Relaxed crystal structures

Gd2OsB6 (Pbam), relaxed in r2SCAN:
{"group": "Pbam", "cell": {"a": 9.231, "b": 11.578, "c": 3.687}, "sites": [["Gd", "4g", 0.0554, 0.1258, 0], ["Gd", "4g", 0.1762, 0.4131, 0], ["Os", "4g", 0.1379, 0.6783, 0], ["B", "4h", 0.0143, 0.2867, 0.5], ["B", "4h", 0.0541, 0.568, 0.5], ["B", "4h", 0.1153, 0.9679, 0.5], ["B", "4h", 0.1333, 0.8132, 0.5], ["B", "4h", 0.21, 0.2316, 0.5], ["B", "4h", 0.2462, 0.58, 0.5]]}

U2OsB6 (Pbam), relaxed in r2SCAN:
{"group": "Pbam", "cell": {"a": 9.337, "b": 11.416, "c": 3.611}, "sites": [["U", "4g", 0.0428, 0.1027, 0], ["U", "4g", 0.1614, 0.4062, 0], ["Os", "4g", 0.1455, 0.6804, 0], ["B", "4h", 0.0124, 0.2804, 0.5], ["B", "4h", 0.051, 0.5675, 0.5], ["B", "4h", 0.1448, 0.9596, 0.5], ["B", "4h", 0.1476, 0.8113, 0.5], ["B", "4h", 0.1947, 0.225, 0.5], ["B", "4h", 0.2424, 0.576, 0.5]]}

Zr2OsB6 (Pbam), no spin, relaxed in r2SCAN:
{"group": "Pbam", "cell": {"a": 8.994, "b": 11.253, "c": 3.484}, "sites": [["Zr", "4g", 0.0555, 0.1272, 0], ["Zr", "4g", 0.1769, 0.4125, 0], ["Os", "4g", 0.1415, 0.6787, 0], ["B", "4h", 0.0205, 0.2881, 0.5], ["B", "4h", 0.0525, 0.5641, 0.5], ["B", "4h", 0.1079, 0.9705, 0.5], ["B", "4h", 0.1326, 0.8171, 0.5], ["B", "4h", 0.2033, 0.2373, 0.5], ["B", "4h", 0.2511, 0.578, 0.5]]}

U2MoB6 (Pbam), relaxed in r2SCAN:
{"group": "Pbam", "cell": {"a": 9.282, "b": 11.367, "c": 3.714}, "sites": [["U", "4g", 0.0438, 0.105, 0], ["U", "4g", 0.163, 0.4086, 0], ["Mo", "4g", 0.1452, 0.6797, 0], ["B", "4h", 0.0124, 0.2802, 0.5], ["B", "4h", 0.0513, 0.5679, 0.5], ["B", "4h", 0.1425, 0.9603, 0.5], ["B", "4h", 0.1456, 0.812, 0.5], ["B", "4h", 0.1959, 0.2261, 0.5], ["B", "4h", 0.2439, 0.5764, 0.5]]}

U2ReB6 (Pbam), relaxed in r2SCAN:
{"group": "Pbam", "cell": {"a": 9.3, "b": 11.38, "c": 3.656}, "sites": [["U", "4g", 0.0433, 0.1031, 0], ["U", "4g", 0.1625, 0.4068, 0], ["Re", "4g", 0.1457, 0.6798, 0], ["B", "4h", 0.0115, 0.2807, 0.5], ["B", "4h", 0.0513, 0.5682, 0.5], ["B", "4h", 0.1433, 0.96, 0.5], ["B", "4h", 0.1471, 0.8115, 0.5], ["B", "4h", 0.1959, 0.2247, 0.5], ["B", "4h", 0.243, 0.5761, 0.5]]}

UNpReB6 (Pbam), relaxed in r2SCAN:
{"group": "Pbam", "cell": {"a": 9.326, "b": 11.409, "c": 3.658}, "sites": [["U", "4g", 0.0432, 0.1026, 0], ["Np", "4g", 0.1614, 0.4067, 0], ["Re", "4g", 0.1459, 0.6818, 0], ["B", "4h", 0.0094, 0.2792, 0.5], ["B", "4h", 0.0525, 0.5701, 0.5], ["B", "4h", 0.1427, 0.9608, 0.5], ["B", "4h", 0.1461, 0.8118, 0.5], ["B", "4h", 0.1964, 0.2252, 0.5], ["B", "4h", 0.2429, 0.5772, 0.5]]}

UNpFeB6 (Pbam), relaxed in r2SCAN:
{"group": "Pbam", "cell": {"a": 9.377, "b": 11.371, "c": 3.495}, "sites": [["U", "4g", 0.0424, 0.1041, 0], ["Np", "4g", 0.1606, 0.4069, 0], ["Fe", "4g", 0.1493, 0.6815, 0], ["B", "4h", 0.0077, 0.281, 0.5], ["B", "4h", 0.0526, 0.5695, 0.5], ["B", "4h", 0.1466, 0.9595, 0.5], ["B", "4h", 0.1488, 0.8092, 0.5], ["B", "4h", 0.1953, 0.2252, 0.5], ["B", "4h", 0.2404, 0.5777, 0.5]]}

UNpMnB6 (Pbam), relaxed in r2SCAN:
{"group": "Pbam", "cell": {"a": 9.32, "b": 11.313, "c": 3.549}, "sites": [["U", "4g", 0.0431, 0.104, 0], ["Np", "4g", 0.1597, 0.4047, 0], ["Mn", "4g", 0.1491, 0.6804, 0], ["B", "4h", 0.0072, 0.2813, 0.5], ["B", "4h", 0.052, 0.5691, 0.5], ["B", "4h", 0.1451, 0.9589, 0.5], ["B", "4h", 0.1483, 0.8089, 0.5], ["B", "4h", 0.1965, 0.223, 0.5], ["B", "4h", 0.2406, 0.576, 0.5]]}

UNpAlB6 (Pbam), relaxed in r2SCAN:
{"group": "Pbam", "cell": {"a": 9.433, "b": 11.443, "c": 3.585}, "sites": [["U", "4g", 0.0426, 0.1054, 0], ["Np", "4g", 0.1624, 0.4052, 0], ["Al", "4g", 0.1485, 0.6795, 0], ["B", "4h", 0.014, 0.2795, 0.5], ["B", "4h", 0.05, 0.5652, 0.5], ["B", "4h", 0.1449, 0.9601, 0.5], ["B", "4h", 0.1483, 0.8136, 0.5], ["B", "4h", 0.192, 0.2266, 0.5], ["B", "4h", 0.2431, 0.5752, 0.5]]}

UNpWB6 (Pbam), relaxed in r2SCAN:
{"group": "Pbam", "cell": {"a": 9.305, "b": 11.374, "c": 3.697}, "sites": [["Np", "4g", 0.0406, 0.1061, 0], ["U", "4g", 0.1654, 0.4073, 0], ["W", "4g", 0.1453, 0.679, 0], ["B", "4h", 0.0131, 0.2812, 0.5], ["B", "4h", 0.0517, 0.5672, 0.5], ["B", "4h", 0.1439, 0.9599, 0.5], ["B", "4h", 0.1474, 0.8121, 0.5], ["B", "4h", 0.195, 0.2255, 0.5], ["B", "4h", 0.2435, 0.5757, 0.5]]}

UNpOsB6 (Pbam), relaxed in r2SCAN:
{"group": "Pbam", "cell": {"a": 9.363, "b": 11.433, "c": 3.603}, "sites": [["Np", "4g", 0.0423, 0.1026, 0], ["U", "4g", 0.1619, 0.4058, 0], ["Os", "4g", 0.1431, 0.6768, 0], ["B", "4h", 0.0115, 0.28, 0.5], ["B", "4h", 0.0513, 0.5669, 0.5], ["B", "4h", 0.1472, 0.9578, 0.5], ["B", "4h", 0.1488, 0.81, 0.5], ["B", "4h", 0.1951, 0.223, 0.5], ["B", "4h", 0.2422, 0.5752, 0.5]]}

UNpMoB6 (Pbam), relaxed in r2SCAN:
{"group": "Pbam", "cell": {"a": 9.291, "b": 11.36, "c": 3.713}, "sites": [["Np", "4g", 0.0406, 0.1065, 0], ["U", "4g", 0.1649, 0.4072, 0], ["Mo", "4g", 0.1451, 0.679, 0], ["B", "4h", 0.0128, 0.2814, 0.5], ["B", "4h", 0.0518, 0.5673, 0.5], ["B", "4h", 0.144, 0.9599, 0.5], ["B", "4h", 0.1475, 0.812, 0.5], ["B", "4h", 0.1951, 0.2255, 0.5], ["B", "4h", 0.2434, 0.5759, 0.5]]}

UNpWB6 (P6mm), relaxed in r2SCAN:
{"group": "P6mm", "cell": {"a": 3.089, "c": 11.283}, "sites": [["W", "1a", 0, 0, 0], ["U", "1a", 0, 0, 0.3211], ["Np", "1a", 0, 0, 0.6771], ["B", "2b", "1/3", "2/3", 0.1428], ["B", "2b", "1/3", "2/3", 0.5002], ["B", "2b", "1/3", "2/3", 0.8566]]}
